Relaxed crystal structures

GdIn15Ge8Te48 (P1), relaxed in r2SCAN+rVV10:
{"group": "P1", "cell": {"a": 14.501, "b": 12.251, "c": 15.78, "alpha": 88.78, "beta": 124.1, "gamma": 90.7}, "sites": [["Gd", "1a", 0.2092, 0.079, 0.2014], ["In", "1a", 0.2123, 0.0999, 0.7013], ["In", "1a", 0.8083, 0.0864, 0.0159], ["In", "1a", 0.7978, 0.0747, 0.5189], ["In", "1a", 0.8028, 0.9344, 0.273], ["In", "1a", 0.8147, 0.9504, 0.7894], ["In", "1a", 0.2095, 0.8973, 0.4519], ["In", "1a", 0.2132, 0.8831, 0.9383], ["In", "1a", 0.6957, 0.5774, 0.2269], ["In", "1a", 0.6996, 0.5855, 0.7282], ["In", "1a", 0.2926, 0.6021, 0.0385], ["In", "1a", 0.2879, 0.6038, 0.5442], ["In", "1a", 0.2912, 0.3845, 0.3137], ["In", "1a", 0.2879, 0.3925, 0.7983], ["In", "1a", 0.6962, 0.4243, 0.4785], ["In", "1a", 0.6983, 0.4265, 0.9827], ["Ge", "1a", -0.0073, 0.3702, 0.1997], ["Ge", "1a", -0.0092, 0.3641, 0.6954], ["Ge", "1a", -0.0106, 0.6358, 0.4415], ["Ge", "1a", -0.012, 0.6333, 0.9367], ["Ge", "1a", 0.5153, 0.8647, 0.0459], ["Ge", "1a", 0.5135, 0.8727, 0.5474], ["Ge", "1a", 0.5039, 0.1381, 0.2974], ["Ge", "1a", 0.5093, 0.1353, 0.8034], ["Te", "1a", 0.0833, 0.0754, 0.3137], ["Te", "1a", 0.088, 0.063, 0.8077], ["Te", "1a", 0.9323, 0.0903, 0.4386], ["Te", "1a", 0.961, 0.0964, 0.9553], ["Te", "1a", 0.9277, 0.9153, 0.1855], ["Te", "1a", 0.9199, 0.9075, 0.6851], ["Te", "1a", 0.095, 0.8859, 0.0586], ["Te", "1a", 0.0855, 0.9237, 0.5614], ["Te", "1a", 0.5655, 0.5896, 0.3113], ["Te", "1a", 0.5667, 0.5891, 0.812], ["Te", "1a", 0.41, 0.5698, 0.4358], ["Te", "1a", 0.4131, 0.5717, 0.9336], ["Te", "1a", 0.4084, 0.4317, 0.188], ["Te", "1a", 0.4125, 0.4281, 0.6893], ["Te", "1a", 0.5657, 0.4111, 0.0652], ["Te", "1a", 0.5699, 0.4173, 0.5678], ["Te", "1a", 0.1522, 0.359, 0.3943], ["Te", "1a", 0.1556, 0.3553, 0.8868], ["Te", "1a", 0.8865, 0.4519, 0.3594], ["Te", "1a", 0.8855, 0.4498, 0.859], ["Te", "1a", 0.8893, 0.5532, 0.1102], ["Te", "1a", 0.8881, 0.5486, 0.6075], ["Te", "1a", 0.1576, 0.6551, 0.1288], ["Te", "1a", 0.1561, 0.6425, 0.6325], ["Te", "1a", 0.6073, 0.9531, 0.3825], ["Te", "1a", 0.62, 0.9538, 0.8894], ["Te", "1a", 0.3408, 0.8682, 0.3542], ["Te", "1a", 0.3503, 0.8576, 0.8535], ["Te", "1a", 0.337, 0.1453, 0.1068], ["Te", "1a", 0.3435, 0.1429, 0.6121], ["Te", "1a", 0.6098, 0.05, 0.1323], ["Te", "1a", 0.6156, 0.0552, 0.639], ["Te", "1a", 0.1064, 0.3215, 0.1202], ["Te", "1a", 0.0977, 0.3106, 0.6099], ["Te", "1a", 0.8274, 0.2391, 0.1594], ["Te", "1a", 0.8242, 0.2364, 0.658], ["Te", "1a", 0.824, 0.7621, 0.4054], ["Te", "1a", 0.8224, 0.7608, 0.9001], ["Te", "1a", 0.098, 0.6924, 0.3553], ["Te", "1a", 0.0973, 0.6796, 0.8486], ["Te", "1a", 0.6795, 0.7359, 0.0849], ["Te", "1a", 0.6732, 0.7418, 0.578], ["Te", "1a", 0.4054, 0.8101, 0.1303], ["Te", "1a", 0.4059, 0.8113, 0.6341], ["Te", "1a", 0.4119, 0.1854, 0.3969], ["Te", "1a", 0.4024, 0.1852, 0.8902], ["Te", "1a", 0.6719, 0.266, 0.3366], ["Te", "1a", 0.6737, 0.2663, 0.8418]]}

GdIn11Ge6Te36 (P1), relaxed in r2SCAN+rVV10:
{"group": "P1", "cell": {"a": 14.761, "b": 13.777, "c": 12.612, "alpha": 89.45, "beta": 66.31, "gamma": 61.91}, "sites": [["Gd", "1a", 0.8177, 0.1835, 0.3305], ["In", "1a", 0.1665, 0.5235, 0.6184], ["In", "1a", 0.4999, 0.8592, 0.9503], ["In", "1a", 0.8348, 0.1954, 0.88], ["In", "1a", 0.1644, 0.5293, 0.2154], ["In", "1a", 0.4976, 0.8644, 0.545], ["In", "1a", 0.167, 0.8017, 0.718], ["In", "1a", 0.8322, 0.4717, 0.3776], ["In", "1a", 0.5003, 0.1396, 0.042], ["In", "1a", 0.1657, 0.808, 0.1246], ["In", "1a", 0.8329, 0.4833, 0.7914], ["In", "1a", 0.5081, 0.1409, 0.4345], ["Ge", "1a", 0.83, 0.433, 0.0885], ["Ge", "1a", 0.1744, 0.771, 0.4175], ["Ge", "1a", 0.5097, 0.1046, 0.7416], ["Ge", "1a", 0.1664, 0.559, 0.9176], ["Ge", "1a", 0.8589, 0.2223, 0.5761], ["Ge", "1a", 0.5004, 0.8946, 0.2462], ["Te", "1a", 0.6351, 0.2272, 0.2446], ["Te", "1a", 0.9609, 0.5808, 0.6022], ["Te", "1a", 0.294, 0.9144, 0.9356], ["Te", "1a", 0.3675, 0.7633, 0.7343], ["Te", "1a", 0.0313, 0.4272, 0.4041], ["Te", "1a", 0.7081, 0.0746, 0.0482], ["Te", "1a", 0.0278, 0.0386, 0.9135], ["Te", "1a", 0.3681, 0.3745, 0.2302], ["Te", "1a", 0.7004, 0.7095, 0.5637], ["Te", "1a", 0.9562, 0.9582, 0.1175], ["Te", "1a", 0.6299, 0.6319, 0.7685], ["Te", "1a", 0.2959, 0.2939, 0.4318], ["Te", "1a", 0.6929, 0.5979, 0.274], ["Te", "1a", 0.0414, 0.9319, 0.6059], ["Te", "1a", 0.3807, 0.2702, 0.9245], ["Te", "1a", 0.3026, 0.4003, 0.7259], ["Te", "1a", 1.0198, 0.0777, 0.3773], ["Te", "1a", 0.6375, 0.7351, 0.0567], ["Te", "1a", 0.9702, 0.4582, 0.9011], ["Te", "1a", 0.3107, 0.7895, 0.2215], ["Te", "1a", 0.6519, 0.1175, 0.5374], ["Te", "1a", 0.0347, 0.5294, 0.1074], ["Te", "1a", 0.7275, 0.1772, 0.7511], ["Te", "1a", 0.362, 0.8746, 0.4383], ["Te", "1a", 0.9604, 0.2751, 0.1653], ["Te", "1a", 0.3079, 0.6086, 0.4872], ["Te", "1a", 0.6415, 0.9428, 0.8118], ["Te", "1a", 0.0265, 0.7178, 0.8517], ["Te", "1a", 0.7, 0.3913, 0.538], ["Te", "1a", 0.3614, 0.0552, 0.179], ["Te", "1a", 0.6913, 0.4184, 0.0167], ["Te", "1a", 0.0318, 0.7523, 0.3557], ["Te", "1a", 0.3691, 0.0894, 0.6759], ["Te", "1a", 0.3017, 0.5863, 0.9838], ["Te", "1a", 0.9783, 0.2561, 0.6629], ["Te", "1a", 0.6398, 0.9133, 0.3124]]}

GdIn11Ge6Te35Se (P1), relaxed in r2SCAN+rVV10:
{"group": "P1", "cell": {"a": 14.827, "b": 13.763, "c": 12.59, "alpha": 89.5, "beta": 66.49, "gamma": 61.71}, "sites": [["Gd", "1a", 0.8192, 0.1866, 0.3262], ["In", "1a", 0.1678, 0.5223, 0.6171], ["In", "1a", 0.4994, 0.8592, 0.9508], ["In", "1a", 0.8349, 0.1908, 0.8789], ["In", "1a", 0.1614, 0.5313, 0.2175], ["In", "1a", 0.4979, 0.8629, 0.5461], ["In", "1a", 0.1733, 0.7966, 0.7131], ["In", "1a", 0.8338, 0.4721, 0.3778], ["In", "1a", 0.5039, 0.1352, 0.038], ["In", "1a", 0.1627, 0.8103, 0.1266], ["In", "1a", 0.8359, 0.4763, 0.7888], ["In", "1a", 0.5043, 0.1409, 0.4371], ["Ge", "1a", 0.8353, 0.4307, 0.0858], ["Ge", "1a", 0.1694, 0.7763, 0.4195], ["Ge", "1a", 0.5078, 0.1064, 0.7414], ["Ge", "1a", 0.1658, 0.5609, 0.9181], ["Ge", "1a", 0.8529, 0.2197, 0.5764], ["Ge", "1a", 0.5013, 0.8929, 0.2465], ["Te", "1a", 0.6307, 0.2285, 0.2487], ["Te", "1a", 0.9613, 0.5801, 0.6041], ["Te", "1a", 0.2948, 0.9132, 0.935], ["Te", "1a", 0.3704, 0.7602, 0.7338], ["Te", "1a", 0.0316, 0.4285, 0.4036], ["Te", "1a", 0.7077, 0.0753, 0.0504], ["Te", "1a", 0.029, 0.0401, 0.9123], ["Te", "1a", 0.3654, 0.3756, 0.2305], ["Te", "1a", 0.701, 0.7091, 0.5644], ["Te", "1a", 0.9562, 0.9607, 0.1161], ["Te", "1a", 0.6325, 0.63, 0.7683], ["Te", "1a", 0.2941, 0.2945, 0.4318], ["Te", "1a", 0.6968, 0.5966, 0.2712], ["Te", "1a", 0.0417, 0.9341, 0.6105], ["Te", "1a", 0.3777, 0.2701, 0.9276], ["Te", "1a", 0.304, 0.4021, 0.7261], ["Se", "1a", 0.985, 0.0786, 0.3984], ["Te", "1a", 0.6371, 0.7332, 0.0565], ["Te", "1a", 0.9737, 0.4543, 0.8968], ["Te", "1a", 0.3006, 0.8023, 0.227], ["Te", "1a", 0.6459, 0.124, 0.5392], ["Te", "1a", 0.0331, 0.533, 0.107], ["Te", "1a", 0.7188, 0.1832, 0.7559], ["Te", "1a", 0.3637, 0.8727, 0.4383], ["Te", "1a", 0.9665, 0.2744, 0.1634], ["Te", "1a", 0.306, 0.6097, 0.4845], ["Te", "1a", 0.64, 0.9427, 0.8111], ["Te", "1a", 0.0283, 0.7199, 0.8503], ["Te", "1a", 0.6994, 0.3928, 0.535], ["Te", "1a", 0.3634, 0.0547, 0.1788], ["Te", "1a", 0.6967, 0.4147, 0.0153], ["Te", "1a", 0.0287, 0.7557, 0.3572], ["Te", "1a", 0.3681, 0.0892, 0.6763], ["Te", "1a", 0.2998, 0.5879, 0.9864], ["Te", "1a", 0.9783, 0.2498, 0.6554], ["Te", "1a", 0.639, 0.9126, 0.3136]]}

GdIn10GaGe6Te36 (P1), relaxed in r2SCAN+rVV10:
{"group": "P1", "cell": {"a": 14.641, "b": 13.713, "c": 12.528, "alpha": 89.04, "beta": 68.51, "gamma": 61.83}, "sites": [["Gd", "1a", 0.8248, 0.1798, 0.3349], ["In", "1a", 0.1536, 0.5588, 0.6326], ["In", "1a", 0.5199, 0.8624, 0.932], ["In", "1a", 0.8058, 0.19, 0.9014], ["In", "1a", 0.1613, 0.5157, 0.2269], ["In", "1a", 0.478, 0.8563, 0.5609], ["In", "1a", 0.1349, 0.8546, 0.7567], ["In", "1a", 0.8304, 0.4729, 0.3755], ["In", "1a", 0.4782, 0.1753, 0.0644], ["In", "1a", 0.164, 0.7929, 0.1346], ["In", "1a", 0.8381, 0.4757, 0.7808], ["Ga", "1a", 0.4856, 0.12, 0.4627], ["Ge", "1a", 0.8108, 0.4414, 0.0937], ["Ge", "1a", 0.2059, 0.7521, 0.4073], ["Ge", "1a", 0.5294, 0.1076, 0.7299], ["Ge", "1a", 0.1557, 0.5595, 0.9247], ["Ge", "1a", 0.8935, 0.2093, 0.5665], ["Ge", "1a", 0.4976, 0.9044, 0.2419], ["Te", "1a", 0.6456, 0.2266, 0.2433], ["Te", "1a", 0.9605, 0.5825, 0.5996], ["Te", "1a", 0.3094, 0.9095, 0.9324], ["Te", "1a", 0.3589, 0.7629, 0.7418], ["Te", "1a", 0.0317, 0.4237, 0.41], ["Te", "1a", 0.701, 0.0754, 0.0561], ["Te", "1a", 0.0175, 0.0618, 0.9282], ["Te", "1a", 0.3709, 0.3732, 0.2458], ["Te", "1a", 0.6957, 0.715, 0.5548], ["Te", "1a", 0.9619, 0.9599, 0.12], ["Te", "1a", 0.6353, 0.6361, 0.7606], ["Te", "1a", 0.3054, 0.2775, 0.4379], ["Te", "1a", 0.674, 0.5959, 0.282], ["Te", "1a", 0.0582, 0.9175, 0.5832], ["Te", "1a", 0.4258, 0.2845, 0.8915], ["Te", "1a", 0.2552, 0.3963, 0.7476], ["Te", "1a", 1.0419, 0.0838, 0.3637], ["Te", "1a", 0.6379, 0.7414, 0.063], ["Te", "1a", 0.9435, 0.483, 0.9208], ["Te", "1a", 0.3249, 0.7797, 0.2089], ["Te", "1a", 0.6225, 0.1526, 0.5241], ["Te", "1a", 0.0189, 0.5469, 0.1186], ["Te", "1a", 0.7743, 0.1334, 0.7123], ["Te", "1a", 0.3511, 0.8956, 0.4308], ["Te", "1a", 0.9504, 0.283, 0.1688], ["Te", "1a", 0.3297, 0.5876, 0.4844], ["Te", "1a", 0.6631, 0.9412, 0.798], ["Te", "1a", 0.0241, 0.7306, 0.8505], ["Te", "1a", 0.7219, 0.3797, 0.5425], ["Te", "1a", 0.3634, 0.0587, 0.1565], ["Te", "1a", 0.6833, 0.4202, 0.0002], ["Te", "1a", 0.0499, 0.7387, 0.3553], ["Te", "1a", 0.3783, 0.0833, 0.6769], ["Te", "1a", 0.2995, 0.5816, 0.9836], ["Te", "1a", 0.9968, 0.249, 0.6744], ["Te", "1a", 0.6301, 0.9313, 0.3148]]}

In11GaGe6Te36 (P1), no spin, relaxed in r2SCAN+rVV10:
{"group": "P1", "cell": {"a": 14.71, "b": 13.704, "c": 12.564, "alpha": 90.01, "beta": 68.24, "gamma": 61.82}, "sites": [["In", "1a", 0.8248, 0.1798, 0.3349], ["In", "1a", 0.1483, 0.5217, 0.6797], ["In", "1a", 0.4911, 0.8485, 1.0029], ["In", "1a", 0.8061, 0.1755, 0.9442], ["In", "1a", 0.1526, 0.5032, 0.2741], ["In", "1a", 0.4764, 0.838, 0.6107], ["In", "1a", 0.1515, 0.7991, 0.7692], ["In", "1a", 0.8268, 0.4574, 0.4294], ["In", "1a", 0.4845, 0.1326, 0.1048], ["In", "1a", 0.15, 0.7874, 0.1791], ["In", "1a", 0.8156, 0.4547, 0.8447], ["Ga", "1a", 0.4634, 0.1127, 0.5338], ["Ge", "1a", 0.8199, 0.4296, 0.137], ["Ge", "1a", 0.1553, 0.7596, 0.4701], ["Ge", "1a", 0.4876, 0.0974, 0.8015], ["Ge", "1a", 0.1539, 0.5463, 0.9729], ["Ge", "1a", 0.8201, 0.2135, 0.6357], ["Ge", "1a", 0.4812, 0.8864, 0.3066], ["Te", "1a", 0.6218, 0.2279, 0.3241], ["Te", "1a", 0.952, 0.5606, 0.6541], ["Te", "1a", 0.287, 0.8963, 0.9881], ["Te", "1a", 0.3547, 0.7413, 0.7927], ["Te", "1a", 0.027, 0.4048, 0.4565], ["Te", "1a", 0.6892, 0.0765, 0.1253], ["Te", "1a", 0.0191, 0.0318, 0.9527], ["Te", "1a", 0.3583, 0.3556, 0.295], ["Te", "1a", 0.688, 0.6977, 0.619], ["Te", "1a", 0.9544, 0.9479, 0.1511], ["Te", "1a", 0.6194, 0.6176, 0.819], ["Te", "1a", 0.2909, 0.2728, 0.4951], ["Te", "1a", 0.6887, 0.5894, 0.3247], ["Te", "1a", 0.0173, 0.9197, 0.6567], ["Te", "1a", 0.3515, 0.2551, 0.9907], ["Te", "1a", 0.2845, 0.3881, 0.785], ["Te", "1a", 0.9537, 0.0529, 0.4498], ["Te", "1a", 0.6202, 0.7258, 0.1205], ["Te", "1a", 0.9483, 0.4598, 0.9504], ["Te", "1a", 0.2848, 0.7892, 0.2835], ["Te", "1a", 0.5992, 0.1338, 0.6052], ["Te", "1a", 0.017, 0.5253, 0.1593], ["Te", "1a", 0.6797, 0.1935, 0.8191], ["Te", "1a", 0.3447, 0.8625, 0.4916], ["Te", "1a", 0.9605, 0.2677, 0.2048], ["Te", "1a", 0.2907, 0.6002, 0.5432], ["Te", "1a", 0.6258, 0.9375, 0.8727], ["Te", "1a", 0.0175, 0.7103, 0.9024], ["Te", "1a", 0.6869, 0.3763, 0.5635], ["Te", "1a", 0.3477, 0.0441, 0.2299], ["Te", "1a", 0.6823, 0.4042, 0.0675], ["Te", "1a", 0.0202, 0.7317, 0.3994], ["Te", "1a", 0.3473, 0.0682, 0.7369], ["Te", "1a", 0.2921, 0.5658, 1.0432], ["Te", "1a", 0.9558, 0.2335, 0.7095], ["Te", "1a", 0.6089, 0.9193, 0.383]]}

EuIn11Ge6Te35I (P1), relaxed in r2SCAN+rVV10:
{"group": "P1", "cell": {"a": 14.937, "b": 13.624, "c": 12.556, "alpha": 89.3, "beta": 68.91, "gamma": 62.63}, "sites": [["Eu", "1a", 0.8143, 0.1568, 0.3326], ["In", "1a", 0.1781, 0.4926, 0.5979], ["In", "1a", 0.5105, 0.846, 0.9392], ["In", "1a", 0.8274, 0.1817, 0.891], ["In", "1a", 0.1347, 0.5414, 0.2335], ["In", "1a", 0.484, 0.8738, 0.5586], ["In", "1a", 0.187, 0.7715, 0.7083], ["In", "1a", 0.8398, 0.4534, 0.3576], ["In", "1a", 0.5309, 0.1057, 0.0071], ["In", "1a", 0.1627, 0.8028, 0.1284], ["In", "1a", 0.8346, 0.4872, 0.7814], ["In", "1a", 0.5053, 0.1574, 0.4159], ["Ge", "1a", 0.81, 0.4388, 0.0908], ["Ge", "1a", 0.1838, 0.7714, 0.4161], ["Ge", "1a", 0.4904, 0.1239, 0.7417], ["Ge", "1a", 0.133, 0.5745, 0.9314], ["Ge", "1a", 0.8688, 0.2236, 0.5851], ["Ge", "1a", 0.5081, 0.8912, 0.2428], ["Te", "1a", 0.6181, 0.248, 0.2376], ["Te", "1a", 0.9613, 0.5872, 0.6032], ["Te", "1a", 0.303, 0.9044, 0.9364], ["Te", "1a", 0.3713, 0.7591, 0.7371], ["Te", "1a", 0.0167, 0.4392, 0.41], ["Te", "1a", 0.711, 0.0729, 0.057], ["Te", "1a", 0.0298, 0.048, 0.9091], ["Te", "1a", 0.3407, 0.3948, 0.232], ["Te", "1a", 0.689, 0.7148, 0.5588], ["Te", "1a", 0.9694, 0.9512, 0.1009], ["Te", "1a", 0.6341, 0.629, 0.7597], ["Te", "1a", 0.2894, 0.289, 0.419], ["Te", "1a", 0.6802, 0.5917, 0.2796], ["Te", "1a", 0.086, 0.9306, 0.5948], ["Te", "1a", 0.4, 0.2769, 0.9248], ["Te", "1a", 0.2433, 0.396, 0.77], ["I", "1a", 0.0305, 0.094, 0.3755], ["Te", "1a", 0.6438, 0.7381, 0.0573], ["Te", "1a", 0.9429, 0.4787, 0.921], ["Te", "1a", 0.3123, 0.7857, 0.219], ["Te", "1a", 0.5891, 0.1947, 0.5656], ["Te", "1a", -0.0051, 0.5704, 0.1259], ["Te", "1a", 0.7712, 0.128, 0.7186], ["Te", "1a", 0.3711, 0.8699, 0.4254], ["Te", "1a", 0.9429, 0.2753, 0.1617], ["Te", "1a", 0.3057, 0.5978, 0.4938], ["Te", "1a", 0.6332, 0.9452, 0.7933], ["Te", "1a", 0.0186, 0.731, 0.8415], ["Te", "1a", 0.7192, 0.3802, 0.5342], ["Te", "1a", 0.3805, 0.0513, 0.1644], ["Te", "1a", 0.6903, 0.4116, -0.0056], ["Te", "1a", 0.0317, 0.7651, 0.361], ["Te", "1a", 0.3534, 0.0955, 0.6816], ["Te", "1a", 0.2788, 0.5895, 0.9883], ["Te", "1a", 0.9833, 0.2592, 0.6751], ["Te", "1a", 0.6303, 0.9253, 0.3289]]}

In2GeTe6 (C2/c), relaxed in r2SCANh:
{"group": "C2/c", "cell": {"a": 14.352, "b": 13.755, "c": 8.638, "beta": 120.04}, "sites": [["In", "8f", 0.2036, 0.1177, 0.481], ["Ge", "4e", 0, 0.3669, 0.25], ["Te", "8f", 0.0799, 0.0562, 0.6312], ["Te", "8f", 0.126, 0.4625, 0.5372], ["Te", "8f", 0.1381, 0.2607, 0.2085]]}

GdIn11Ge6Te35Se (P1), relaxed in r2SCAN+rVV10:
{"group": "P1", "cell": {"a": 12.383, "b": 14.107, "c": 14.258, "alpha": 62.91, "beta": 65.47, "gamma": 66.15}, "sites": [["Gd", "1a", -0.0005, 0.0001, 0.0002], ["In", "1a", 0.1321, 0.099, 0.5928], ["In", "1a", 0.2593, 0.4273, 0.9218], ["In", "1a", 0.3674, 0.6798, 0.6244], ["In", "1a", 0.3854, 0.0148, 0.0138], ["In", "1a", 0.4327, 0.7888, 0.2824], ["In", "1a", 0.5827, 0.0697, 0.5794], ["In", "1a", 0.6694, 0.7208, 0.7234], ["In", "1a", 0.6788, 0.3443, 0.3179], ["In", "1a", 0.809, 0.4163, 0.9834], ["In", "1a", 0.8709, 0.7577, 0.2881], ["In", "1a", 0.972, 0.4182, 0.3792], ["Ge", "1a", 0.0218, 0.6464, 0.7234], ["Ge", "1a", 0.1644, 0.7772, 0.255], ["Ge", "1a", 0.3372, 0.3167, 0.3963], ["Ge", "1a", 0.5162, 0.4521, 0.9398], ["Ge", "1a", 0.6942, 0.9813, 0.0374], ["Ge", "1a", 0.8546, 0.0974, 0.582], ["Te", "1a", 0.0371, 0.3316, 0.2146], ["Te", "1a", 0.057, 0.9418, 0.5896], ["Te", "1a", 0.0761, 0.6351, 0.8939], ["Te", "1a", 0.0993, 0.7496, 0.1162], ["Te", "1a", 0.1378, 0.4737, 0.417], ["Te", "1a", 0.1521, 0.1309, 0.7685], ["Te", "1a", 0.2086, 0.2579, 0.9083], ["Te", "1a", 0.2114, 0.9584, 0.2256], ["Te", "1a", 0.2199, 0.6224, 0.5662], ["Te", "1a", 0.2421, 0.7625, 0.7986], ["Te", "1a", 0.298, 0.9524, 0.895], ["Te", "1a", 0.3107, 0.426, 0.0917], ["Te", "1a", 0.3206, 0.1387, 0.4026], ["Te", "1a", 0.3694, 0.6264, 0.2723], ["Te", "1a", 0.3982, 0.2795, 0.5739], ["Te", "1a", 0.4823, 0.8237, 0.432], ["Te", "1a", 0.4898, 0.4612, 0.7579], ["Te", "1a", 0.4995, 0.1477, 0.0166], ["Te", "1a", 0.5013, 0.8955, 0.619], ["Te", "1a", 0.533, 0.3245, 0.229], ["Te", "1a", 0.5518, 0.4149, 0.4957], ["Te", "1a", 0.5746, 0.6055, 0.9512], ["Te", "1a", 0.6112, 0.8204, 0.07], ["Te", "1a", 0.6546, 0.0654, 0.7422], ["Te", "1a", 0.7092, 0.2832, 0.9629], ["Te", "1a", 0.7468, 0.9823, 0.1983], ["Te", "1a", 0.7553, 0.5891, 0.383], ["Te", "1a", 0.8045, 0.1172, 0.4074], ["Te", "1a", 0.8081, 0.5474, 0.6395], ["Te", "1a", 0.8251, 0.8091, 0.7362], ["Te", "1a", 0.8312, 0.4812, 0.143], ["Te", "1a", 0.894, 0.2605, 0.595], ["Te", "1a", 0.9716, 0.4603, 0.7642], ["Te", "1a", 0.972, 0.7706, 0.4238], ["Te", "1a", 0.9968, 0.1962, 0.0576], ["Se", "1a", 0.8759, 0.981, 0.8907]]}

GdIn11Ge6Te35Se (P1), relaxed in r2SCAN+rVV10:
{"group": "P1", "cell": {"a": 14.534, "b": 14.194, "c": 12.501, "alpha": 90.3, "beta": 69.09, "gamma": 59.26}, "sites": [["Gd", "1a", 0.7884, 0.2675, 0.2836], ["In", "1a", 0.1503, 0.563, 0.6323], ["In", "1a", 0.5033, 0.8922, 0.9772], ["In", "1a", 0.8703, 0.1916, 0.8386], ["In", "1a", 0.1744, 0.5518, 0.1919], ["In", "1a", 0.5141, 0.8356, 0.5556], ["In", "1a", 0.1829, 0.807, 0.7072], ["In", "1a", 0.8063, 0.4985, 0.4241], ["In", "1a", 0.4338, 0.2044, 0.1052], ["In", "1a", 0.1207, 0.8358, 0.1532], ["In", "1a", 0.9135, 0.4566, 0.7178], ["In", "1a", 0.5423, 0.0973, 0.4247], ["Ge", "1a", 0.8886, 0.3949, 0.0644], ["Ge", "1a", 0.171, 0.781, 0.4124], ["Ge", "1a", 0.4897, 0.1059, 0.7642], ["Ge", "1a", 0.1495, 0.5824, 0.9183], ["Ge", "1a", 0.8071, 0.238, 0.5838], ["Ge", "1a", 0.5315, 0.8638, 0.2469], ["Te", "1a", 0.614, 0.2059, 0.2617], ["Te", "1a", 0.0474, 0.4986, 0.5266], ["Te", "1a", 0.3221, 0.8973, 0.9321], ["Te", "1a", 0.3974, 0.7386, 0.7354], ["Te", "1a", 0.0477, 0.3399, 0.3119], ["Te", "1a", 0.6751, 0.0814, 0.0451], ["Te", "1a", 0.0609, 0.031, 0.8869], ["Te", "1a", 0.3411, 0.4023, 0.2608], ["Te", "1a", 0.7345, 0.6969, 0.5753], ["Te", "1a", 0.9383, 0.0102, 0.1041], ["Te", "1a", 0.6751, 0.6181, 0.7748], ["Te", "1a", 0.3044, 0.1813, 0.54], ["Te", "1a", 0.7141, 0.5452, 0.2567], ["Te", "1a", 0.0384, 0.94, 0.5999], ["Te", "1a", 0.3249, 0.263, 0.9523], ["Te", "1a", 0.2949, 0.4166, 0.7328], ["Se", "1a", 0.8985, 0.1085, 0.4028], ["Te", "1a", 0.656, 0.7181, 0.0464], ["Te", "1a", 0.0218, 0.4098, 0.8718], ["Te", "1a", 0.294, 0.8073, 0.2205], ["Te", "1a", 0.6254, 0.1272, 0.5799], ["Te", "1a", 0.0208, 0.556, 0.1063], ["Te", "1a", 0.6974, 0.206, 0.7831], ["Te", "1a", 0.4068, 0.8196, 0.4199], ["Te", "1a", 0.0348, 0.2289, 0.1367], ["Te", "1a", 0.3104, 0.6141, 0.4853], ["Te", "1a", 0.6488, 0.9414, 0.8116], ["Te", "1a", 0.0179, 0.7485, 0.8397], ["Te", "1a", 0.6574, 0.423, 0.5418], ["Te", "1a", 0.3699, 0.0487, 0.2067], ["Te", "1a", 0.7387, 0.3516, 0.0514], ["Te", "1a", 0.0172, 0.767, 0.3596], ["Te", "1a", 0.3488, 0.0594, 0.708], ["Te", "1a", 0.279, 0.6219, 0.9875], ["Te", "1a", 0.9781, 0.2373, 0.6209], ["Te", "1a", 0.6751, 0.8656, 0.3273]]}
